Relaxed crystal structures

BaPb (Cmcm), relaxed in r2SCAN+rVV10:
{"group": "Cmcm", "cell": {"a": 5.352, "b": 12.633, "c": 4.825}, "sites": [["Pb", "4c", 0, 0.0784, 0.25], ["Ba", "4c", 0, 0.3676, 0.25]]}

KBi (Cmcm), relaxed in r2SCAN+rVV10:
{"group": "Cmcm", "cell": {"a": 5.639, "b": 12.422, "c": 4.642}, "sites": [["Bi", "4c", 0, 0.0793, 0.25], ["K", "4c", 0, 0.3713, 0.25]]}

TlBi (Cmcm), relaxed in r2SCAN+rVV10:
{"group": "Cmcm", "cell": {"a": 4.851, "b": 13.203, "c": 4.203}, "sites": [["Bi", "4c", 0, 0.0856, 0.25], ["Tl", "4c", 0, 0.343, 0.25]]}
